Relaxed structures from a DFT study of Fe on Ga's site at the As core of the 90° Shockley partial in GaAs (F-43m)

They can include metastable forms and reference structures, such as a clean host or a free molecule. Learned potentials proposed many of the starting structures, and made any amorphous part.

The defect in the dipole's cell (As288FeGa287, charge +1, net moment 4 μB), relaxed in r2SCAN:
576
Lattice="19.6274 -19.6999 0.0151 21.968 19.6999 -0.0305 0 0 16.0337" pbc="T T T"
Ga 22.724 -15.991 0.009
As 15.681 -13.531 0.009
As 22.624 -13.536 0.006
Ga 18.002 -12.708 0.01
As 10.981 -10.254 0.02
As 17.97 -10.249 0.007
Ga 20.29 -9.433 0.005
As 20.324 -6.974 0.005
As 27.204 -6.988 -0.002
Ga 22.642 -6.151 0.003
Ga 29.512 -6.207 0.023
Ga 8.598 -6.122 0.016
Ga 15.703 -6.142 0.001
As 8.507 -3.662 0.017
As 15.829 -3.684 -0.003
As 22.764 -3.691 -0.001
As 29.563 -3.747 0.009
Ga 3.812 -2.869 0.012
Ga 18.189 -2.869 0.001
As 18.528 -0.424 0.001
Ga 1.11 0.42 0.014
As 35.447 2.826 0.002
As 21.141 2.872 -0.004
As 14.354 3.001 -0.007
Ga 23.473 3.709 -0.007
Ga 37.758 3.712 -0.014
Ga 16.642 3.752 -0.002
As 30.602 6.103 0.029
As 16.709 6.186 0.006
As 23.582 6.164 -0.003
Ga 19.004 6.992 -0.002
Ga 25.913 6.976 0.001
Ga 32.939 6.957 -0.002
As 12.134 9.413 -0.011
As 19.024 9.438 0.002
As 25.948 9.437 -0.002
Ga 14.431 10.204 0.028
Ga 21.321 10.265 -0.007
Ga 28.274 10.259 0.009
As 21.281 12.72 -0.011
As 28.248 12.725 -0.007
Ga 16.692 13.464 -0.009
Ga 23.584 13.543 -0.014
As 23.474 15.999 -0.024
Ga 18.848 16.798 -0.022
As 3.457 -0.416 0.068
Ga 7.901 0.414 0.064
Ga 30.587 3.617 0.083
As 14.409 12.642 0.074
Ga 31.872 -3.017 0.214
Ga 13.893 0.618 0.257
As 32.431 -0.627 0.724
Ga 11.633 0.614 1.318
As 34.725 -0.618 1.74
Ga 12.178 -6.057 1.945
As 12.238 -3.571 1.857
As 28.79 -0.476 1.946
Ga 24.326 0.427 1.931
As 10.968 2.934 1.899
Ga 8.703 7.013 1.948
As 16.984 -16.815 2.009
Ga 19.288 -15.982 2.013
As 19.171 -13.531 2.011
As 26.045 -13.503 1.989
Ga 14.472 -12.744 2.015
Ga 21.476 -12.712 2.008
As 14.467 -10.262 2.009
As 21.44 -10.258 2.007
As 28.306 -10.257 1.99
Ga 30.616 -9.508 2.003
Ga 9.818 -9.393 2.029
Ga 16.802 -9.433 2.014
Ga 23.741 -9.432 2.006
As 30.608 -7.082 2.014
As 16.841 -6.965 2.019
As 23.77 -6.98 2.005
As 9.829 -6.901 2.015
Ga 19.178 -6.153 2.012
Ga 26.075 -6.175 1.999
As 5.024 -3.672 2.024
As 19.306 -3.692 2.016
As 26.166 -3.718 1.997
Ga 35.105 -3.037 2.007
Ga 21.643 -2.858 2.001
Ga 28.469 -2.934 2.009
Ga 14.679 -2.816 1.981
As 21.969 -0.41 1.982
Ga 17.492 0.421 2.026
Ga 39.276 0.433 1.968
As 4.238 2.874 1.998
As 17.715 2.874 2.004
As 24.636 2.873 1.986
Ga 34.156 3.573 2.007
Ga 20.021 3.702 2.002
Ga 27.009 3.669 1.996
Ga 6.49 3.759 1.961
Ga 13.212 3.823 1.973
As 27.089 6.139 1.999
As 34.102 6.074 1.994
As 13.269 6.24 2.003
As 20.128 6.156 2.002
Ga 29.437 6.942 2.039
Ga 15.576 6.985 2.011
Ga 22.436 6.988 2.001
As 15.582 9.419 2.027
As 22.472 9.446 2
As 29.463 9.43 2.013
Ga 17.872 10.24 2.008
Ga 24.787 10.27 2
As 17.834 12.688 2.008
As 24.761 12.731 1.994
Ga 20.119 13.524 1.996
Ga 27.08 13.565 2
As 20.005 15.978 1.982
Ga 22.286 16.815 1.978
As 21.966 19.273 1.981
Ga 32.892 -6.303 2.117
Ga 7.345 -2.801 2.061
As 15.194 -0.401 2.063
Ga 4.643 0.428 2.06
As 31.709 2.771 2.136
As 32.854 -3.872 2.239
As 7.029 -0.346 2.2
Ga 31.034 0.396 2.452
As 11.756 -0.365 3.652
Ga 11.18 -2.76 3.915
As 38.079 -0.43 3.911
Ga 27.644 0.404 3.901
Ga 35.694 0.415 3.877
Ga 9.858 3.807 3.93
As 9.846 6.236 3.945
As 20.44 -16.822 4.016
Ga 22.729 -15.989 4.018
As 15.677 -13.542 4.014
As 22.618 -13.541 4.013
Ga 18 -12.717 4.013
Ga 24.908 -12.718 4.008
As 10.982 -10.263 4.026
As 17.972 -10.258 4.013
As 24.865 -10.273 4.008
Ga 27.16 -9.477 3.999
Ga 13.305 -9.39 4.005
Ga 20.291 -9.44 4.011
As 20.328 -6.982 4.01
As 27.157 -7.044 4.006
As 13.325 -6.9 3.984
Ga 29.465 -6.333 4.013
Ga 22.641 -6.153 4.007
Ga 15.681 -6.112 4.02
Ga 8.673 -6.011 4.026
As 29.459 -3.919 4
As 36.237 -3.768 4.031
As 22.759 -3.698 4.003
As 15.777 -3.644 4.03
As 8.697 -3.501 4.029
Ga 3.786 -2.881 4.017
Ga 18.16 -2.85 4.016
Ga 25.074 -2.876 3.997
As 3.45 -0.425 4.016
As 25.345 -0.422 3.972
Ga 1.129 0.424 3.994
Ga 20.868 0.424 4.018
As 28.149 2.828 4.023
As 14.287 2.878 3.961
As 21.153 2.873 4.002
As 35.418 2.858 3.994
As 7.575 2.996 3.988
Ga 16.585 3.69 4.003
Ga 23.486 3.704 3.994
Ga 37.756 3.701 3.976
As 16.682 6.142 4.014
As 23.596 6.165 3.999
Ga 32.941 6.943 4.007
Ga 12.137 7.019 4.005
Ga 18.983 6.964 4.006
Ga 25.926 6.987 4
As 12.129 9.444 4.011
As 19.012 9.415 4.007
As 25.97 9.457 4
Ga 14.439 10.194 4.039
Ga 21.31 10.251 4.005
Ga 28.301 10.297 4.009
As 21.273 12.707 4
As 28.306 12.782 3.998
Ga 16.69 13.482 4.019
Ga 23.575 13.531 3.996
As 23.457 15.986 3.985
Ga 18.852 16.818 3.979
As 18.514 -0.406 4.069
Ga 14.057 0.41 4.053
Ga 30.57 3.611 4.131
As 30.597 6.097 4.072
As 14.424 12.623 4.08
Ga 31.668 -3.045 4.243
Ga 8.06 0.609 4.274
As 31.153 -0.64 4.77
Ga 10.315 0.606 5.341
As 28.849 -0.623 5.761
As 34.779 -0.481 5.925
Ga 39.251 0.421 5.926
As 10.942 2.927 5.911
As 16.961 -16.824 6.015
Ga 19.273 -15.994 6.018
As 19.161 -13.539 6.021
As 26.044 -13.501 6.025
Ga 14.509 -12.702 6.018
Ga 21.468 -12.721 6.019
As 21.431 -10.266 6.018
As 28.308 -10.257 6.004
As 14.486 -10.234 6.006
Ga 30.61 -9.483 6.031
Ga 9.818 -9.398 6.029
Ga 16.817 -9.424 6.015
Ga 23.733 -9.443 6.011
As 30.605 -7.054 6.036
As 16.855 -6.963 6.01
As 23.755 -6.993 6.013
As 9.829 -6.905 6.028
Ga 19.188 -6.151 6.012
Ga 26.06 -6.204 6.013
Ga 12.175 -6.058 6.008
As 26.126 -3.757 6.01
As 5.001 -3.701 6.013
As 19.315 -3.695 6.009
As 12.228 -3.568 6.004
Ga 28.425 -3.028 5.986
Ga 21.651 -2.863 6.008
Ga 35.079 -2.945 6.017
Ga 7.311 -2.823 6.013
As 21.98 -0.416 6.015
Ga 4.478 0.425 6.046
Ga 24.301 0.439 5.995
As 4.234 2.882 6.01
As 17.696 2.867 6.012
As 24.619 2.883 6.007
Ga 13.233 3.722 5.973
Ga 20.015 3.69 6.004
Ga 26.976 3.698 6
Ga 34.236 3.69 6.037
Ga 6.498 3.761 6.018
As 20.123 6.149 6.009
As 13.257 6.168 5.994
As 27.077 6.159 6.012
As 34.156 6.152 6.01
Ga 8.708 7.006 5.966
Ga 15.556 6.962 6.019
Ga 22.435 6.977 6.004
Ga 29.421 6.971 6.048
As 15.575 9.402 6.04
As 22.47 9.435 6.006
As 29.457 9.448 6.021
Ga 17.87 10.221 6.012
Ga 24.785 10.256 6.004
As 17.84 12.667 6.011
As 24.753 12.716 5.998
Ga 20.118 13.529 6.002
Ga 27.069 13.543 5.996
As 20.006 15.987 5.988
Ga 22.288 16.825 5.988
As 21.978 19.285 5.962
Ga 32.9 -6.291 6.094
Ga 14.64 -2.787 6.056
As 6.766 -0.408 6.096
Ga 17.329 0.424 6.069
As 31.909 2.823 6.15
As 32.867 -3.858 6.172
As 14.932 -0.336 6.196
Ga 32.552 0.441 6.458
As 10.193 -0.393 7.657
Ga 10.822 -2.786 7.916
As 25.502 -0.42 7.937
Ga 27.896 0.418 7.893
Ga 35.931 0.39 7.881
Ga 9.872 3.777 7.93
As 20.433 -16.824 8.024
Ga 22.724 -15.991 8.026
As 15.681 -13.531 8.026
As 22.624 -13.536 8.023
Ga 18.002 -12.708 8.027
Ga 24.905 -12.676 8.017
As 10.982 -10.254 8.037
As 17.97 -10.248 8.024
As 24.879 -10.234 8.017
Ga 13.315 -9.417 8.014
Ga 20.29 -9.433 8.022
Ga 27.183 -9.435 8.008
As 20.324 -6.974 8.022
As 27.203 -6.988 8.018
As 13.355 -6.943 7.991
Ga 22.642 -6.151 8.018
Ga 29.51 -6.203 8.034
Ga 8.598 -6.122 8.033
Ga 15.704 -6.142 8.018
As 36.227 -3.795 8.005
As 8.507 -3.662 8.034
As 15.829 -3.684 8.014
As 22.763 -3.691 8.017
As 29.561 -3.744 8.03
Ga 3.812 -2.869 8.029
Ga 18.189 -2.869 8.018
Ga 25.083 -2.863 8.009
As 18.528 -0.424 8.018
As 38.229 -0.437 7.963
Ga 1.11 0.42 8.031
Ga 20.851 0.425 8.001
As 35.447 2.826 8.019
As 7.627 2.886 8
As 21.141 2.872 8.012
As 28.185 2.857 7.981
As 14.354 3.001 8.011
Ga 23.473 3.709 8.009
Ga 37.758 3.712 8.003
Ga 16.642 3.752 8.015
As 30.602 6.104 8.046
As 9.839 6.209 7.965
As 16.71 6.186 8.023
As 23.582 6.164 8.014
Ga 12.138 6.982 7.997
Ga 19.004 6.992 8.015
Ga 25.913 6.976 8.018
Ga 32.939 6.957 8.015
As 12.133 9.413 8.005
As 19.024 9.438 8.02
As 25.948 9.437 8.014
Ga 14.43 10.205 8.043
Ga 21.321 10.265 8.01
Ga 28.274 10.259 8.026
As 21.281 12.72 8.007
As 28.249 12.725 8.01
Ga 16.689 13.464 8.008
Ga 23.584 13.543 8.004
As 23.474 15.999 7.993
Ga 18.849 16.798 7.996
As 3.457 -0.416 8.085
Ga 7.901 0.414 8.081
Ga 30.587 3.619 8.1
As 14.405 12.643 8.086
Ga 31.871 -3.017 8.232
Ga 13.893 0.618 8.274
As 32.431 -0.627 8.74
Ga 11.633 0.614 9.335
As 34.724 -0.619 9.757
As 12.239 -3.572 9.874
Ga 24.325 0.428 9.948
As 10.968 2.934 9.916
As 16.984 -16.815 10.026
Ga 19.288 -15.982 10.03
As 19.171 -13.531 10.028
As 26.046 -13.502 10.006
Ga 14.472 -12.744 10.032
Ga 21.476 -12.711 10.025
As 14.467 -10.262 10.026
As 21.44 -10.257 10.023
As 28.307 -10.252 10.008
Ga 30.615 -9.496 10.018
Ga 9.817 -9.393 10.045
Ga 16.802 -9.433 10.031
Ga 23.742 -9.431 10.024
As 30.586 -7.065 10.042
As 16.841 -6.965 10.035
As 23.768 -6.98 10.022
As 9.829 -6.901 10.032
Ga 19.178 -6.153 10.028
Ga 26.074 -6.175 10.021
Ga 12.178 -6.057 9.962
As 5.025 -3.672 10.041
As 19.305 -3.692 10.033
As 26.165 -3.717 10.014
Ga 35.102 -3.038 10.025
Ga 21.642 -2.858 10.018
Ga 28.469 -2.93 10.031
Ga 14.679 -2.816 9.998
As 28.789 -0.472 9.962
As 21.969 -0.41 9.999
Ga 17.492 0.42 10.043
Ga 39.276 0.433 9.985
As 4.238 2.874 10.015
As 17.715 2.874 10.021
As 24.636 2.874 10.003
Ga 34.156 3.574 10.024
Ga 20.021 3.702 10.019
Ga 27.009 3.67 10.013
Ga 6.491 3.76 9.978
Ga 13.212 3.823 9.991
As 27.089 6.139 10.016
As 34.102 6.074 10.011
As 13.269 6.24 10.021
As 20.128 6.156 10.019
Ga 8.703 7.017 9.965
Ga 15.575 6.986 10.028
Ga 22.436 6.988 10.018
As 15.58 9.42 10.044
As 22.472 9.446 10.017
As 29.463 9.43 10.03
Ga 17.871 10.24 10.025
Ga 24.787 10.27 10.017
As 17.831 12.688 10.024
As 24.762 12.731 10.011
Ga 20.117 13.524 10.013
Ga 27.08 13.565 10.017
As 20.005 15.977 9.999
Ga 22.286 16.816 9.996
As 21.966 19.273 9.998
Ga 32.882 -6.308 10.131
Ga 7.345 -2.801 10.078
As 15.194 -0.402 10.08
Ga 4.643 0.428 10.077
Ga 29.436 6.942 10.056
As 7.029 -0.346 10.217
As 31.709 2.771 10.153
As 32.85 -3.876 10.255
Ga 31.034 0.396 10.469
As 11.757 -0.365 11.669
Ga 11.181 -2.76 11.932
As 38.079 -0.43 11.928
Ga 27.644 0.404 11.918
Ga 35.693 0.415 11.893
Ga 9.858 3.809 11.947
As 20.441 -16.821 12.033
Ga 22.731 -15.988 12.035
As 15.677 -13.542 12.031
As 22.62 -13.539 12.03
Ga 18 -12.717 12.03
Ga 24.911 -12.716 12.025
As 10.982 -10.263 12.042
As 17.972 -10.258 12.029
As 24.867 -10.27 12.025
Ga 27.162 -9.463 12.015
Ga 13.305 -9.39 12.022
Ga 20.291 -9.44 12.028
As 20.328 -6.982 12.027
As 27.186 -7.025 12.022
As 13.325 -6.9 12.001
Fe 29.477 -6.339 12.038
Ga 22.641 -6.154 12.024
Ga 15.681 -6.112 12.037
Ga 8.673 -6.011 12.043
As 29.449 -3.956 12.008
As 36.236 -3.769 12.047
As 22.759 -3.698 12.02
As 15.777 -3.644 12.047
As 8.697 -3.501 12.046
Ga 3.787 -2.881 12.034
Ga 18.16 -2.85 12.033
Ga 25.074 -2.877 12.014
As 3.45 -0.424 12.033
As 25.344 -0.423 11.989
Ga 1.129 0.425 12.01
Ga 20.868 0.423 12.035
As 28.149 2.828 12.04
As 14.288 2.878 11.978
As 21.153 2.873 12.019
As 35.418 2.857 12.011
As 7.575 2.996 12.005
Ga 16.584 3.69 12.02
Ga 23.486 3.704 12.011
Ga 37.756 3.7 11.993
As 16.682 6.143 12.03
As 9.846 6.238 11.962
As 23.595 6.165 12.016
Ga 32.941 6.943 12.024
Ga 12.136 7.024 12.021
Ga 18.982 6.964 12.023
Ga 25.926 6.987 12.017
As 19.012 9.415 12.024
As 12.127 9.45 12.027
As 25.97 9.457 12.017
Ga 21.309 10.251 12.021
Ga 28.301 10.297 12.026
As 21.273 12.707 12.016
As 28.306 12.783 12.015
Ga 16.685 13.48 12.035
Ga 23.574 13.531 12.012
As 23.457 15.986 12.002
Ga 18.85 16.818 11.996
As 18.515 -0.406 12.086
Ga 14.058 0.41 12.07
Ga 30.57 3.611 12.147
As 30.597 6.097 12.088
Ga 14.438 10.196 12.056
As 14.417 12.624 12.097
Ga 31.656 -3.054 12.258
Ga 8.06 0.609 12.291
As 31.151 -0.645 12.787
Ga 10.315 0.606 13.357
As 28.849 -0.627 13.775
As 34.778 -0.483 13.942
Ga 39.251 0.421 13.942
As 10.942 2.927 13.928
As 16.961 -16.824 14.031
Ga 19.273 -15.994 14.035
As 19.161 -13.539 14.038
As 26.045 -13.5 14.042
Ga 14.509 -12.703 14.035
Ga 21.469 -12.721 14.036
As 21.431 -10.266 14.035
As 28.31 -10.253 14.019
As 14.485 -10.235 14.023
Ga 30.611 -9.472 14.049
Ga 9.818 -9.398 14.046
Ga 16.817 -9.424 14.032
Ga 23.733 -9.443 14.028
As 16.854 -6.964 14.027
As 23.753 -6.995 14.031
As 30.594 -7.039 14.043
As 9.829 -6.906 14.044
Ga 19.188 -6.152 14.029
Ga 26.06 -6.207 14.024
Ga 12.175 -6.058 14.024
As 26.127 -3.76 14.025
As 5.002 -3.7 14.03
As 19.314 -3.696 14.026
As 12.228 -3.568 14.021
Ga 28.428 -3.034 13.996
Ga 21.651 -2.864 14.025
Ga 35.074 -2.947 14.032
Ga 7.311 -2.823 14.03
As 21.98 -0.416 14.032
Ga 24.301 0.439 14.012
As 4.235 2.883 14.026
As 17.696 2.867 14.028
As 24.619 2.883 14.024
Ga 13.233 3.722 13.989
Ga 20.015 3.691 14.021
Ga 26.976 3.698 14.017
Ga 6.499 3.762 14.035
As 20.123 6.149 14.026
As 13.256 6.169 14.009
As 27.077 6.159 14.029
As 34.155 6.151 14.027
Ga 8.708 7.01 13.982
Ga 15.556 6.962 14.035
Ga 22.435 6.977 14.021
As 22.47 9.435 14.023
As 29.457 9.448 14.038
Ga 17.869 10.221 14.029
Ga 24.785 10.256 14.021
As 17.839 12.667 14.026
As 24.753 12.716 14.015
Ga 20.117 13.529 14.017
Ga 27.069 13.543 14.013
As 20.006 15.987 14.004
Ga 22.288 16.825 14.004
As 21.978 19.285 13.978
Ga 32.896 -6.298 14.119
Ga 14.64 -2.787 14.073
As 6.766 -0.407 14.113
Ga 4.478 0.426 14.063
Ga 17.329 0.424 14.086
Ga 34.235 3.688 14.053
Ga 29.421 6.971 14.065
As 15.574 9.403 14.056
As 32.862 -3.862 14.188
As 14.932 -0.336 14.213
As 31.908 2.821 14.166
Ga 32.551 0.439 14.475
As 10.193 -0.393 15.674
Ga 10.822 -2.786 15.932
Ga 27.897 0.416 15.912
Ga 35.931 0.39 15.897
Ga 9.872 3.777 15.946
As 20.434 -16.824 16.041
Ga 24.905 -12.676 16.034
As 24.879 -10.234 16.033
Ga 13.314 -9.418 16.031
Ga 27.183 -9.435 16.023
As 13.355 -6.943 16.008
As 36.226 -3.795 16.02
Ga 25.084 -2.864 16.025
As 25.503 -0.422 15.953
As 38.229 -0.437 15.98
Ga 20.851 0.425 16.017
As 7.627 2.886 16.017
As 28.185 2.855 15.998
As 9.839 6.209 15.981
Ga 12.138 6.982 16.011
